Relaxed point defects in BaCaAu4O8 (I-4)

Each is one defect in a periodic cell, named by the atoms that it adds and removes. Nearby atoms may have rearranged, and its site needn't be the most stable one. Unless it was free, the lattice is the bulk crystal's, which may come from another functional.

O in place of one Au atom (Au19Ba5Ca5O41, charge -1), loosely relaxed in r2SCAN:
70
Lattice="0 0 -10.197 9.3524 3.1175 -5.0985 3.1175 -9.3524 -5.0985" pbc="T T T"
O 11.369 -4.827 -18.319
Ca 9.346 -6.198 -17.857
O 10.561 -2.059 -17.468
Au 6.275 -7.756 -16.579
O 7.989 -7.031 -15.832
O 10.663 -5.435 -15.833
Ba 9.502 -3.024 -15.359
O 5.379 -7.982 -14.782
O 7.12 -4.419 -14.789
Au 10.907 -6.324 -14.038
Au 7.776 -6.152 -14.03
Au 7.751 0.091 -14.046
Au 4.753 -6.293 -13.911
O 10.411 -4.547 -13.223
O 8.303 -1.671 -13.235
O 4.371 -4.477 -12.993
Ca 6.411 -3.032 -12.816
O 4.835 -7.394 -12.253
O 7.627 -5.16 -12.296
O 4.805 -1.097 -12.301
O 7.63 1.117 -12.328
O 3.937 -4.518 -11.606
Au 3.017 -7.813 -11.48
Au 9.423 -4.666 -11.493
Au 3.027 -1.64 -11.465
Au 9.267 -1.548 -11.47
Au 9.411 1.605 -11.502
O 5.09 -3.85 -10.838
O 7.55 -2.305 -10.75
O 11.139 -3.948 -10.745
O 1.355 -2.391 -10.674
Ba 6.17 -6.252 -10.197
Ba 6.219 0.012 -10.223
O 3.899 -7.616 -9.68
O 8.518 -4.908 -9.704
O 3.934 -1.38 -9.695
O 10.107 -1.337 -9.678
O 8.523 1.33 -9.712
O 2.321 -4.968 -9.428
Au 7.78 -3.201 -8.95
Au 4.621 -3.102 -8.948
Au 10.829 -3.045 -8.927
Au 1.607 -3.229 -8.847
O 7.295 -7.649 -8.103
O 5.146 -4.857 -8.077
O 1.082 -1.36 -8.122
O 7.239 -1.425 -8.14
O 5.1 1.393 -8.127
Ca 3.036 -6.2 -7.659
Ca 9.386 -0.116 -7.615
Ca 3.074 -0.041 -7.639
O 4.503 -8.279 -7.188
O 7.933 -4.213 -7.231
O 4.474 -2.126 -7.205
O 7.907 2.017 -7.214
O 1.712 -4.101 -7.059
Au 6.183 -4.676 -6.354
Au 6.256 -1.562 -6.405
Au 6.123 1.529 -6.403
O 1.768 -0.837 -5.605
O 7.943 -0.807 -5.642
O 4.421 0.801 -5.623
O 4.509 -5.329 -5.468
Ba 9.335 3.087 -5.121
Ba 3.077 -3.134 -4.987
O 5.402 -1.783 -4.593
O 7.001 1.781 -4.609
Au 4.671 -0.078 -3.824
Au 1.514 0.046 -3.808
O 1.994 -1.737 -2.975

O in place of one Au atom (Au19Ba5Ca5O41, charge -3), loosely relaxed in r2SCAN:
70
Lattice="0 0 -10.197 9.3524 3.1175 -5.0985 3.1175 -9.3524 -5.0985" pbc="T T T"
O 11.297 -4.883 -18.316
Ca 9.257 -6.183 -17.899
O 10.239 -2.238 -17.439
Au 6.265 -7.792 -16.629
O 7.979 -7.063 -15.862
O 10.641 -5.443 -15.794
Ba 9.354 3.053 -15.305
Ba 9.444 -3.06 -15.244
O 5.436 -8.188 -14.856
O 7.081 -4.447 -14.807
Au 4.771 -6.42 -14.073
Au 7.769 -6.162 -14.056
Au 10.931 -6.346 -14.014
Au 7.751 0.11 -14.011
O 10.481 -4.572 -13.178
O 8.321 -1.627 -13.165
O 4.556 -4.664 -13.118
Ca 6.312 -2.996 -12.624
O 4.789 -7.526 -12.373
O 7.672 -5.131 -12.336
O 4.783 -0.979 -12.308
O 7.619 1.148 -12.305
O 3.583 -4.816 -12.091
Au 2.993 -7.872 -11.507
Au 9.446 -4.658 -11.47
Au 9.422 1.573 -11.487
Au 3.058 -1.648 -11.44
Au 9.377 -1.51 -11.435
O 11.186 -3.953 -10.718
O 5.344 -3.432 -10.66
O 1.392 -2.439 -10.665
O 7.678 -2.22 -10.711
Ba 5.845 -5.953 -10.448
Ba 6.219 -0.014 -10.211
O 3.913 -7.672 -9.729
O 8.458 -4.885 -9.718
O 8.526 1.304 -9.698
O 3.921 -1.281 -9.637
O 10.212 -1.317 -9.636
O 2.315 -5.029 -9.42
Au 7.807 -3.154 -8.924
Au 10.795 -3.083 -8.896
Au 4.71 -2.949 -8.877
Au 1.671 -3.265 -8.837
O 7.189 -7.515 -8.191
O 5.187 -4.779 -8.12
O 1.087 -1.398 -8.113
O 7.239 -1.384 -8.088
O 5.138 1.402 -8.132
Ca 3.107 -6.185 -7.622
Ca 9.401 -0.152 -7.571
Ca 3.086 -0.069 -7.634
O 4.486 -8.306 -7.224
O 7.937 -4.175 -7.205
O 7.933 1.978 -7.193
O 4.423 -2.061 -7.055
O 1.838 -4.089 -7.035
Au 6.184 -4.687 -6.396
Au 6.118 1.556 -6.39
Au 6.243 -1.513 -6.339
O 4.494 -5.437 -5.631
O 1.799 -0.943 -5.587
O 7.968 -0.798 -5.595
O 4.373 0.952 -5.626
Ba 3.205 -3.208 -4.884
O 6.987 1.799 -4.587
O 5.404 -1.68 -4.525
Au 1.523 -0.001 -3.829
Au 4.621 0.047 -3.842
O 2.013 -1.77 -2.953

O in place of one Au atom (Au19Ba5Ca5O41, charge -2, atomic moments summing to 0.9 μB), loosely relaxed in r2SCAN:
70
Lattice="0 0 -10.197 9.3524 3.1175 -5.0985 3.1175 -9.3524 -5.0985" pbc="T T T"
O 11.354 -4.854 -18.313
Ca 9.315 -6.192 -17.864
O 10.459 -2.16 -17.451
Au 6.277 -7.774 -16.593
O 7.988 -7.048 -15.832
O 10.661 -5.433 -15.808
Ba 9.442 -3.051 -15.291
Ba 9.356 3.055 -15.315
O 5.414 -8.084 -14.802
O 7.064 -4.444 -14.766
Au 4.732 -6.372 -14.014
Au 10.926 -6.334 -14.022
Au 7.762 -6.163 -14.028
Au 7.754 0.089 -14.018
O 4.316 -4.574 -13.179
O 10.424 -4.566 -13.199
O 8.288 -1.664 -13.182
Ca 6.299 -3.033 -12.633
O 4.812 -7.413 -12.308
O 7.638 -5.161 -12.299
O 4.815 -1.025 -12.296
O 7.629 1.123 -12.306
O 3.558 -4.619 -12.018
Au 3.013 -7.834 -11.483
Au 9.426 -4.673 -11.474
Au 3.063 -1.647 -11.464
Au 9.326 -1.54 -11.455
Au 9.423 1.593 -11.5
O 11.159 -3.974 -10.743
O 5.234 -3.675 -10.687
O 1.388 -2.418 -10.694
O 7.632 -2.256 -10.705
Ba 6.045 -6.11 -10.269
Ba 6.233 0.003 -10.197
O 3.906 -7.632 -9.69
O 8.501 -4.896 -9.689
O 3.943 -1.331 -9.675
O 10.186 -1.332 -9.67
O 8.542 1.326 -9.703
O 2.297 -5.01 -9.462
Au 1.638 -3.258 -8.869
Au 7.808 -3.172 -8.915
Au 10.823 -3.078 -8.927
Au 4.701 -3.016 -8.913
O 7.25 -7.575 -8.134
O 5.168 -4.812 -8.082
O 1.092 -1.384 -8.124
O 7.263 -1.399 -8.094
O 5.133 1.397 -8.119
Ca 3.077 -6.194 -7.653
Ca 9.416 -0.125 -7.596
Ca 3.095 -0.047 -7.648
O 4.506 -8.298 -7.202
O 7.932 -4.188 -7.191
O 7.931 1.989 -7.205
O 1.766 -4.114 -7.079
O 4.452 -2.051 -7.129
Au 6.173 -4.687 -6.359
Au 6.254 -1.528 -6.359
Au 6.134 1.541 -6.387
O 4.477 -5.422 -5.577
O 1.784 -0.856 -5.612
O 7.968 -0.805 -5.608
O 4.408 0.89 -5.612
Ba 3.133 -3.129 -5.027
O 5.399 -1.726 -4.552
O 7.012 1.787 -4.59
Au 1.527 0.028 -3.821
Au 4.656 -0.008 -3.825
O 2.031 -1.754 -2.989

Ba in place of one O atom (Au20Ba6Ca5O39, charge +2), loosely relaxed in r2SCAN:
70
Lattice="0 0 -10.197 9.3524 3.1175 -5.0985 3.1175 -9.3524 -5.0985" pbc="T T T"
O 11.396 -4.851 -18.248
Ca 9.362 -6.227 -17.834
O 10.8 -2.046 -17.341
Au 6.284 -7.795 -16.502
O 7.989 -7.044 -15.781
O 10.72 -5.53 -15.781
O 7.863 -0.986 -15.66
Ba 9.557 -3.251 -15.391
O 7.129 -4.554 -14.825
O 5.423 -8.019 -14.701
Ca 6.774 -2.514 -14.248
Au 10.954 -6.361 -13.965
Au 7.794 -6.226 -13.977
Au 7.782 0.15 -13.963
Au 4.713 -6.322 -13.884
O 10.418 -4.583 -13.153
O 8.414 -1.594 -13.101
O 4.201 -4.594 -12.954
O 4.816 -1.125 -12.446
O 7.681 1.175 -12.274
O 4.848 -7.324 -12.171
O 7.666 -5.271 -12.225
Ba 5.999 -3.356 -11.617
Au 3.047 -1.671 -11.559
Au 3.056 -7.851 -11.418
Au 9.416 -4.67 -11.424
Au 9.421 -1.482 -11.362
Au 9.462 1.612 -11.446
Au 3.226 -4.728 -11.149
O 11.108 -3.926 -10.66
O 1.361 -2.334 -10.685
O 7.774 -2.065 -10.488
Ba 0.01 -0.004 -10.163
Ba 6.231 0.108 -10.172
Ba 6.185 -6.344 -10.008
O 4.144 -1.608 -9.922
O 8.476 -4.857 -9.653
O 8.59 1.314 -9.653
O 3.882 -7.597 -9.605
O 10.229 -1.334 -9.56
O 2.192 -4.947 -9.475
Au 4.473 -3.332 -8.978
Au 1.574 -3.154 -8.844
Au 7.88 -3.138 -8.814
Au 10.925 -3.065 -8.846
O 1.114 -1.351 -8.079
O 7.401 -1.343 -8.073
O 5.172 1.374 -8.075
O 7.333 -7.618 -8.003
O 5.007 -5.01 -8.012
Ca 3.082 0.036 -7.561
Ca 9.403 -0.005 -7.623
Ca 3.048 -6.309 -7.519
O 4.497 -1.965 -7.405
O 7.887 -4.261 -7.173
O 4.512 -8.304 -7.129
O 1.795 -4.113 -7.11
O 7.961 1.985 -7.142
Au 6.182 -1.405 -6.546
Au 6.113 -4.774 -6.357
Au 6.163 1.568 -6.348
O 1.804 -0.802 -5.571
O 4.405 0.955 -5.621
O 4.45 -5.445 -5.477
Ba 3.085 -3.178 -5.022
O 5.055 -1.57 -4.902
O 7.004 1.811 -4.543
Au 4.603 0.037 -3.868
Au 1.513 0.056 -3.773
O 1.956 -1.74 -3.015

Ba in place of one O atom (Au20Ba6Ca5O39, charge -2), relaxed in r2SCAN:
70
Lattice="0 0 -10.197 9.3524 3.1175 -5.0985 3.1175 -9.3524 -5.0985" pbc="T T T"
O 11.356 -4.832 -18.371
Ca 9.408 -6.255 -17.918
O 10.651 -2.06 -17.34
Au 6.415 -7.838 -16.647
O 8.255 -7.32 -16.062
O 10.68 -5.427 -15.808
Ba 9.293 -3.144 -15.176
O 5.478 -8.046 -14.875
Au 7.955 -5.9 -14.714
Au 4.691 -6.357 -14.12
Au 10.972 -6.379 -14.045
Au 7.765 0.107 -14.029
O 7.414 -4.309 -13.626
O 4.215 -4.583 -13.197
O 8.176 -1.653 -13.181
O 10.559 -4.651 -13.124
Ca 6.121 -2.825 -12.762
O 4.751 -7.455 -12.408
O 4.821 -0.976 -12.33
O 7.639 1.106 -12.307
Ba 6.858 -6.04 -11.976
Au 3.046 -1.537 -11.564
Au 3.005 -7.875 -11.545
Au 3.11 -4.686 -11.498
Au 9.185 -1.594 -11.468
Au 9.438 1.575 -11.543
Au 9.491 -4.801 -11.397
O 1.332 -2.248 -10.803
O 4.81 -3.984 -10.671
O 7.482 -2.387 -10.733
O 11.506 -3.633 -10.65
Ba 6.311 -0.026 -10.079
O 3.923 -7.661 -9.792
O 8.23 -5.048 -9.782
O 3.947 -1.182 -9.819
O 2.156 -4.867 -9.746
O 10.142 -1.311 -9.688
O 8.622 1.283 -9.742
Ba 5.748 -6.028 -9.067
Au 1.482 -3.137 -9.004
Au 7.827 -3.257 -8.948
Au 10.917 -2.988 -8.907
Au 4.454 -2.919 -8.946
O 7.419 -7.666 -8.164
O 1.019 -1.341 -8.211
O 7.438 -1.462 -8.087
O 5.089 1.247 -8.045
O 4.302 -4.52 -7.851
Ca 3.1 -0.026 -7.772
Ca 9.408 -0.044 -7.684
Ca 2.823 -6.173 -7.544
O 4.593 -8.192 -7.326
O 1.539 -4.134 -7.254
O 4.471 -1.861 -7.25
O 7.995 1.873 -7.267
O 8.19 -4.182 -7.229
Au 6.395 -4.602 -6.351
Au 6.315 -1.555 -6.423
Au 6.203 1.433 -6.414
O 1.814 -0.893 -5.69
O 4.661 -5.401 -5.633
O 8.006 -0.838 -5.605
O 4.431 0.91 -5.622
Ba 3.081 -9.238 -5.255
Ba 3.183 -3.266 -5.28
O 5.362 -1.772 -4.663
O 7.124 1.81 -4.631
Au 1.569 0.018 -3.911
Au 4.698 -0.049 -3.901
O 2.092 -1.767 -3.111

Ba in place of one O atom (Au20Ba6Ca5O39, charge +1, atomic moments summing to 0.9 μB), loosely relaxed in r2SCAN:
70
Lattice="0 0 -10.197 9.3524 3.1175 -5.0985 3.1175 -9.3524 -5.0985" pbc="T T T"
O 11.366 -4.855 -18.26
Ca 9.352 -6.212 -17.823
O 10.626 -2.071 -17.389
Au 6.29 -7.798 -16.506
O 7.994 -7.042 -15.777
O 10.709 -5.535 -15.781
O 7.9 -0.977 -15.659
Ba 9.588 -3.225 -15.374
O 7.147 -4.549 -14.82
O 5.434 -8.055 -14.711
Ca 6.817 -2.521 -14.236
Au 10.953 -6.367 -13.965
Au 7.794 -6.22 -13.97
Au 7.801 0.157 -13.966
Au 4.708 -6.348 -13.92
O 10.424 -4.591 -13.152
O 8.443 -1.586 -13.119
O 4.182 -4.62 -13.038
O 4.814 -1.08 -12.41
O 7.674 1.174 -12.271
O 4.833 -7.342 -12.199
O 7.656 -5.252 -12.225
Ba 5.911 -3.354 -11.621
Au 3.052 -1.668 -11.536
Au 3.042 -7.859 -11.434
Au 9.416 -4.665 -11.426
Au 9.416 -1.485 -11.373
Au 9.46 1.6 -11.449
Au 3.235 -4.789 -11.219
O 11.126 -3.942 -10.679
O 1.377 -2.357 -10.672
O 7.751 -2.076 -10.517
Ba 0.018 -0.015 -10.162
Ba 6.22 0.097 -10.151
Ba 6.157 -6.325 -10.033
O 4.149 -1.586 -9.895
O 8.459 -4.842 -9.658
O 8.587 1.31 -9.655
O 3.881 -7.621 -9.62
O 10.226 -1.327 -9.585
O 2.26 -4.976 -9.47
Au 4.548 -3.312 -8.924
Au 10.872 -3.071 -8.869
Au 1.619 -3.188 -8.843
Au 7.85 -3.122 -8.818
O 1.116 -1.378 -8.083
O 7.36 -1.322 -8.069
O 5.17 1.385 -8.061
O 7.321 -7.578 -8.009
O 5.062 -5.034 -8.007
Ca 3.075 0.032 -7.57
Ca 9.404 -0.046 -7.61
Ca 3.07 -6.297 -7.54
O 4.457 -1.827 -7.315
O 7.897 -4.231 -7.165
O 4.518 -8.314 -7.133
O 1.808 -4.139 -7.101
O 7.964 1.983 -7.139
Au 6.173 -1.366 -6.501
Au 6.135 -4.781 -6.354
Au 6.163 1.584 -6.337
O 1.801 -0.819 -5.57
O 4.408 0.978 -5.598
O 4.459 -5.468 -5.507
Ba 3.107 -3.175 -5.035
O 5.087 -1.555 -4.831
O 7.011 1.821 -4.534
Au 1.517 0.038 -3.774
Au 4.607 0.066 -3.842
O 1.963 -1.753 -3.005

Ba in place of one O atom (Au20Ba6Ca5O39, charge -1, atomic moments summing to 0.9 μB), loosely relaxed in r2SCAN:
70
Lattice="0 0 -10.197 9.3524 3.1175 -5.0985 3.1175 -9.3524 -5.0985" pbc="T T T"
O 11.341 -4.843 -18.371
Ca 9.378 -6.275 -17.951
O 10.701 -2.047 -17.313
Au 6.359 -7.867 -16.648
O 8.203 -7.349 -16.078
O 10.637 -5.461 -15.835
Ba 9.365 -3.12 -15.203
O 5.443 -8.077 -14.854
Au 7.868 -5.854 -14.85
Au 4.639 -6.398 -14.089
Au 10.944 -6.369 -14.05
Au 7.787 0.098 -14.034
O 7.363 -4.241 -13.802
O 4.22 -4.6 -13.189
O 8.279 -1.645 -13.183
O 10.559 -4.622 -13.14
Ca 6.196 -2.736 -12.781
O 4.749 -7.419 -12.343
O 4.801 -0.968 -12.346
O 7.632 1.092 -12.315
Ba 6.875 -5.921 -12.073
Au 3.042 -1.553 -11.552
Au 2.972 -7.902 -11.541
Au 3.164 -4.68 -11.469
Au 9.423 1.563 -11.536
Au 9.49 -4.781 -11.414
Au 9.258 -1.577 -11.448
O 1.351 -2.281 -10.767
O 4.874 -3.959 -10.673
O 7.544 -2.362 -10.74
O 11.454 -3.68 -10.629
Ba 12.414 -6.17 -10.332
Ba 6.31 -0.022 -10.075
O 3.822 -7.72 -9.761
O 8.213 -5.055 -9.809
O 3.936 -1.201 -9.806
O 2.284 -4.868 -9.671
O 10.175 -1.303 -9.656
O 8.595 1.289 -9.737
Ba 5.708 -6.166 -9.232
Au 7.808 -3.275 -8.958
Au 1.547 -3.144 -8.96
Au 10.923 -2.992 -8.884
Au 4.543 -2.896 -8.942
O 7.361 -7.669 -8.162
O 1.031 -1.354 -8.19
O 7.446 -1.474 -8.094
O 5.081 1.397 -8.089
O 4.622 -4.492 -7.813
Ca 9.404 -0.051 -7.665
Ca 3.096 0.001 -7.746
Ca 2.887 -6.167 -7.468
O 4.54 -8.206 -7.313
O 4.51 -1.836 -7.251
O 7.975 1.895 -7.266
O 8.063 -4.242 -7.235
O 1.638 -4.119 -7.203
Au 6.257 -4.739 -6.375
Au 6.341 -1.531 -6.424
Au 6.178 1.472 -6.428
O 1.791 -0.902 -5.668
O 4.518 -5.48 -5.619
O 8.037 -0.84 -5.611
O 4.401 0.952 -5.64
Ba 3.194 -3.2 -5.197
O 5.397 -1.735 -4.664
O 7.08 1.779 -4.629
Au 1.522 -0.013 -3.887
Au 4.675 -0.031 -3.917
O 2.075 -1.781 -3.084

Ba in place of one Au atom (Au19Ba6Ca5O40, charge -1), loosely relaxed in r2SCAN:
70
Lattice="0 0 -10.197 9.3524 3.1175 -5.0985 3.1175 -9.3524 -5.0985" pbc="T T T"
O 11.321 -4.888 -18.335
Ca 9.336 -6.227 -17.855
O 10.228 -2.186 -17.453
Au 6.263 -7.791 -16.586
O 7.985 -7.096 -15.835
O 10.689 -5.481 -15.825
Ba 9.265 -3.154 -15.236
O 5.372 -8.074 -14.797
O 7.082 -4.536 -14.846
Au 4.734 -6.276 -14.103
Au 10.953 -6.364 -14.034
Au 7.789 -6.211 -14.045
Au 7.775 0.095 -14.021
O 4.557 -4.418 -13.431
O 10.469 -4.598 -13.208
O 8.286 -1.654 -13.169
Ca 6.282 -3.097 -12.694
O 4.785 -7.194 -12.295
O 7.689 -5.177 -12.325
O 4.804 -0.98 -12.297
O 7.666 1.134 -12.315
Au 3.027 -7.892 -11.529
Au 9.464 -4.683 -11.492
Au 9.46 1.603 -11.505
Ba 3.141 -4.781 -11.427
Au 3.057 -1.543 -11.445
Au 9.301 -1.526 -11.433
O 11.177 -3.96 -10.721
O 5.253 -3.646 -10.69
O 1.449 -2.506 -10.69
O 7.623 -2.297 -10.721
Ba 6.271 -6.159 -10.207
Ba 6.261 -0.01 -10.245
O 3.952 -7.601 -9.756
O 8.576 -4.891 -9.693
O 3.951 -1.265 -9.661
O 10.175 -1.336 -9.652
O 8.576 1.3 -9.719
O 2.057 -5.09 -9.223
Au 7.809 -3.192 -8.934
Au 10.778 -3.093 -8.922
Au 4.727 -2.956 -8.912
Au 1.605 -3.217 -8.778
O 5.16 -4.783 -8.157
O 7.263 -7.581 -8.117
O 7.237 -1.413 -8.132
O 1.137 -1.334 -8.127
O 5.171 1.362 -8.132
Ca 9.258 -0.111 -7.677
Ca 3.119 0.011 -7.66
Ca 3.058 -6.226 -7.549
O 4.486 -8.281 -7.209
O 7.945 -4.231 -7.227
O 7.956 1.969 -7.215
O 4.464 -2.008 -7.139
O 1.726 -4.001 -6.981
Au 6.174 -4.72 -6.434
Au 6.27 -1.515 -6.373
Au 6.16 1.531 -6.4
O 4.472 -5.463 -5.708
O 1.808 -0.81 -5.62
O 7.987 -0.804 -5.615
O 4.437 0.872 -5.631
Ba 9.36 3.041 -5.133
Ba 3.198 -3.102 -5.021
O 5.446 -1.69 -4.561
O 7.022 1.785 -4.598
Au 4.675 0.003 -3.832
Au 1.541 0.063 -3.831
O 2.013 -1.712 -2.958

Ca in place of one O atom (Au20Ba5Ca6O39, charge +2), loosely relaxed in r2SCAN:
70
Lattice="0 0 -10.197 9.3524 3.1175 -5.0985 3.1175 -9.3524 -5.0985" pbc="T T T"
O 11.423 -4.791 -18.3
Ca 9.379 -6.31 -17.868
O 10.958 -1.896 -17.483
Au 6.228 -7.783 -16.531
O 10.701 -5.472 -15.85
O 7.982 -7.145 -15.818
Ba 9.5 -3.097 -15.606
O 7.409 -4.591 -15.071
O 5.324 -7.912 -14.73
Au 10.899 -6.3 -14.027
Au 7.815 -6.235 -14.046
Au 7.751 0.037 -14.03
Au 4.838 -6.201 -13.8
Ca 6.574 -3.218 -13.686
O 10.348 -4.5 -13.297
O 8.327 -1.746 -13.266
O 4.643 -4.44 -12.683
O 7.607 -5.087 -12.382
O 4.748 -1.102 -12.292
O 7.643 1.028 -12.284
O 4.881 -7.349 -12.177
Au 9.385 -4.631 -11.551
Au 3.057 -7.812 -11.457
Au 2.941 -1.626 -11.471
Au 9.278 -1.572 -11.488
Au 9.406 1.587 -11.458
Ca 5.565 -2.867 -11.215
Au 3.335 -4.663 -11.094
O 11.083 -3.936 -10.738
O 1.26 -2.339 -10.67
O 7.572 -2.23 -10.704
Ba 12.418 -6.227 -10.172
Ba 6.239 -6.292 -10.128
Ba 6.263 0.132 -10.076
O 8.525 -4.909 -9.776
O 4.079 -1.622 -9.809
O 10.094 -1.352 -9.675
O 8.554 1.346 -9.653
O 3.885 -7.558 -9.644
O 2.159 -4.946 -9.525
Au 7.801 -3.239 -8.968
Au 1.497 -3.177 -8.85
Au 10.931 -3.02 -8.936
Au 4.394 -3.368 -8.837
O 7.257 -7.687 -8.057
O 7.293 -1.483 -8.112
O 1.064 -1.375 -8.08
O 4.964 -5.068 -7.979
O 5.047 1.377 -8.032
Ca 2.96 -6.326 -7.626
Ca 9.319 0.01 -7.626
Ca 3.058 -0.008 -7.524
O 7.921 -4.382 -7.369
O 4.472 -2.102 -7.196
O 7.876 2.041 -7.191
O 4.445 -8.26 -7.138
O 1.694 -4.147 -7.116
Au 6.195 -4.795 -6.426
Au 6.24 -1.569 -6.43
Au 6.116 1.535 -6.346
O 7.938 -0.855 -5.633
O 1.736 -0.776 -5.574
O 4.413 0.813 -5.571
O 4.601 -5.177 -5.303
Ba 3.009 -3.108 -4.98
O 5.322 -1.75 -4.654
O 7.008 1.747 -4.561
Au 4.639 -0.075 -3.806
Au 1.468 0.099 -3.775
O 1.892 -1.682 -2.957

Ca in place of one O atom (Au20Ba5Ca6O39, charge -2), loosely relaxed in r2SCAN:
70
Lattice="0 0 -10.197 9.3524 3.1175 -5.0985 3.1175 -9.3524 -5.0985" pbc="T T T"
O 11.499 -4.822 -18.355
Ca 9.468 -6.299 -17.781
O 10.613 -2.125 -17.37
Au 6.499 -7.805 -16.534
O 8.27 -7.134 -15.928
O 10.758 -5.504 -15.87
Ba 9.196 -3.369 -15.273
O 5.51 -8.044 -14.777
Au 10.993 -6.415 -14.074
Au 7.83 0.142 -14.12
Au 4.777 -6.342 -14.009
Au 7.844 -6.24 -13.784
O 7.151 -4.301 -13.734
O 8.406 -1.62 -13.335
O 10.53 -4.67 -13.214
O 4.212 -4.579 -13.119
Ca 6.327 -2.464 -13.052
O 4.811 -0.961 -12.351
O 7.718 1.084 -12.362
O 4.923 -7.207 -12.155
Ca 6.282 -5.115 -11.875
Au 9.277 -4.82 -11.6
Au 3.099 -7.838 -11.492
Au 3.024 -4.723 -11.463
Au 3.069 -1.562 -11.538
Au 9.245 -1.606 -11.519
Au 9.497 1.556 -11.541
O 7.459 -2.339 -10.871
O 1.352 -2.272 -10.783
O 11.399 -3.734 -10.7
O 4.713 -4.04 -10.603
Ba 6.304 -0.002 -10.189
O 7.902 -4.982 -10.103
O 3.979 -1.223 -9.791
O 3.846 -7.72 -9.661
O 2.008 -4.922 -9.747
O 10.118 -1.376 -9.706
O 8.651 1.24 -9.748
Ba 5.842 -6.256 -9.176
Au 7.718 -3.266 -9.086
Au 1.512 -3.148 -8.98
Au 4.446 -2.974 -8.914
Au 10.921 -3.044 -8.939
O 7.438 -1.485 -8.156
O 1.114 -1.33 -8.182
O 5.218 1.171 -8.121
O 7.542 -7.654 -8.033
O 4.395 -4.65 -7.92
Ca 9.384 -0.09 -7.688
Ca 3.15 0.107 -7.651
Ca 2.839 -6.224 -7.572
O 8.121 -4.292 -7.404
O 4.671 -8.245 -7.256
O 4.461 -1.882 -7.252
O 7.99 1.882 -7.265
O 1.623 -4.136 -7.223
Au 6.312 -1.525 -6.496
Au 6.436 -4.764 -6.355
Au 6.173 1.517 -6.412
O 8.032 -0.856 -5.681
O 4.698 -5.475 -5.568
O 1.844 -0.908 -5.642
O 4.399 1.025 -5.608
Ba 3.108 -9.237 -5.249
Ba 3.229 -3.314 -5.245
O 5.32 -1.679 -4.761
O 7.076 1.854 -4.63
Au 4.684 0.015 -3.911
Au 1.583 -0.035 -3.843
O 2.135 -1.817 -3.089

Ca in place of one O atom (Au20Ba5Ca6O39, charge +1, atomic moments summing to 0.9 μB), loosely relaxed in r2SCAN:
70
Lattice="0 0 -10.197 9.3524 3.1175 -5.0985 3.1175 -9.3524 -5.0985" pbc="T T T"
O 11.398 -4.788 -18.314
Ca 9.378 -6.293 -17.868
O 10.791 -1.916 -17.531
Au 6.23 -7.786 -16.533
O 10.696 -5.476 -15.857
O 7.984 -7.141 -15.816
Ba 9.514 -3.08 -15.588
O 7.419 -4.579 -15.056
O 5.332 -7.94 -14.735
Au 10.9 -6.306 -14.033
Au 7.819 -6.232 -14.041
Au 7.772 0.049 -14.038
Au 4.842 -6.215 -13.827
Ca 6.6 -3.221 -13.642
O 10.357 -4.507 -13.3
O 8.34 -1.74 -13.29
O 4.65 -4.438 -12.766
O 7.608 -5.092 -12.376
O 4.749 -1.08 -12.263
O 7.638 1.033 -12.287
O 4.877 -7.357 -12.195
Au 9.391 -4.632 -11.556
Au 3.05 -7.817 -11.475
Au 2.941 -1.62 -11.451
Au 9.264 -1.576 -11.506
Au 9.406 1.575 -11.464
Au 3.351 -4.712 -11.164
Ca 5.497 -2.897 -11.185
O 11.101 -3.955 -10.763
O 1.272 -2.359 -10.661
O 7.539 -2.239 -10.734
Ba 12.43 -6.236 -10.172
Ba 6.215 -6.275 -10.138
Ba 6.25 0.117 -10.075
O 8.513 -4.894 -9.783
O 4.07 -1.588 -9.781
O 3.887 -7.581 -9.66
O 10.072 -1.344 -9.706
O 8.548 1.34 -9.66
O 2.208 -4.972 -9.525
Au 7.775 -3.224 -8.973
Au 10.873 -3.024 -8.965
Au 1.533 -3.208 -8.851
Au 4.439 -3.34 -8.764
O 7.251 -7.66 -8.058
O 7.257 -1.465 -8.105
O 1.07 -1.398 -8.083
O 5.017 -5.098 -7.98
O 5.047 1.381 -8.024
Ca 2.983 -6.311 -7.648
Ca 9.32 -0.023 -7.634
Ca 3.072 -0.037 -7.528
O 7.934 -4.359 -7.366
O 7.877 2.044 -7.194
O 4.448 -8.269 -7.145
O 1.699 -4.168 -7.108
O 4.425 -1.956 -7.08
Au 6.216 -4.799 -6.425
Au 6.236 -1.53 -6.387
Au 6.117 1.548 -6.34
O 1.736 -0.801 -5.572
O 7.975 -0.844 -5.635
O 4.419 0.838 -5.546
O 4.605 -5.208 -5.337
Ba 3.036 -3.12 -4.964
O 5.359 -1.729 -4.596
O 7.017 1.761 -4.558
Au 4.647 -0.055 -3.781
Au 1.472 0.081 -3.779
O 1.895 -1.695 -2.949
